Relaxed point defects in AgNbO3 (R3c)

Each is one defect in a periodic cell, named by the atoms that it adds and removes. Nearby atoms may have rearranged, and its site needn't be the most stable one. Unless it was free, the lattice is the bulk crystal's, which may come from another functional.

One O vacancy (Ag16Nb16O47), relaxed in r2SCAN:
79
Lattice="5.5374 9.5911 0 0 -19.1822 0 0 6.3941 -9.2433" pbc="T T T"
Ag 5.446 -0.706 -9.193
Nb 0.054 6.113 -9.182
Nb 2.761 -7.963 -8.996
Nb 0.032 -3.164 -9.013
Nb 2.787 1.613 -8.984
O 2.43 -6.297 -8.084
O 4.338 -4.273 -8.059
O 2.387 3.281 -8.14
O 1.532 5.954 -8.062
O 5.175 8.048 -8.111
O 4.334 10.729 -8.069
Ag 0.016 -6.316 -7.976
O 1.581 -3.609 -8.04
O 1.566 0.528 -8.037
O 4.319 5.353 -8.037
O 1.57 -8.952 -7.936
O 4.307 1.276 -7.939
Ag 2.697 8.028 -7.929
Ag 5.534 12.771 -7.888
Ag 3.334 -1.729 -7.839
Nb 2.721 -4.798 -6.679
Nb 0.032 -0.019 -6.717
Nb 2.776 4.792 -6.704
Nb 5.525 0.083 -6.566
O 1.162 -10.701 -5.755
Ag 5.524 -3.158 -5.77
O 1.223 -1.116 -5.767
O 1.179 4.291 -5.792
O 3.971 9.051 -5.8
O 0.409 -7.862 -5.724
O 3.954 -5.883 -5.748
O 1.171 -5.232 -5.722
O 3.128 -3.184 -5.73
O 3.966 -0.454 -5.71
O 0.313 1.589 -5.729
O 3.952 3.692 -5.748
O 3.071 6.399 -5.738
Ag 5.495 6.431 -5.67
Ag 2.844 -7.997 -5.627
Ag 2.719 1.619 -5.609
Nb 0.007 -15.965 -4.383
Nb 2.786 -11.169 -4.383
Nb 0.008 -6.424 -4.383
Nb 2.753 -1.629 -4.353
O 2.406 -9.527 -3.523
O 5.225 -4.747 -3.48
O 2.417 0.007 -3.466
O 1.569 2.712 -3.456
O 5.103 4.843 -3.482
O 1.553 -12.242 -3.413
O 4.304 -7.442 -3.428
O 1.538 -6.81 -3.376
O 1.537 -2.736 -3.444
O 4.314 -2.087 -3.41
O 4.323 2.109 -3.43
O 4.326 7.528 -3.431
Ag 5.532 9.611 -3.383
Ag 2.82 -4.802 -3.278
Ag 2.692 4.809 -3.33
Ag 5.536 -0.023 -3.242
Nb 5.505 6.242 -2.161
Nb 0.02 -12.833 -2.064
Nb 2.795 -7.979 -2.069
Nb 2.751 1.606 -2.079
O 3.964 -9.184 -1.21
O 1.199 -8.52 -1.167
O 1.19 -4.341 -1.154
O 3.967 -3.765 -1.166
O 0.406 -1.631 -1.219
O 1.18 1.017 -1.232
O 1.23 -13.89 -1.117
O 0.31 -11.211 -1.081
O 3.972 0.514 -1.137
O 3.057 3.19 -1.072
O 3.973 5.921 -1.124
Ag 2.717 -11.194 -1.022
O 3.144 -6.442 -1.04
Ag 2.862 -1.617 -1.041
Ag 5.522 3.173 -0.952
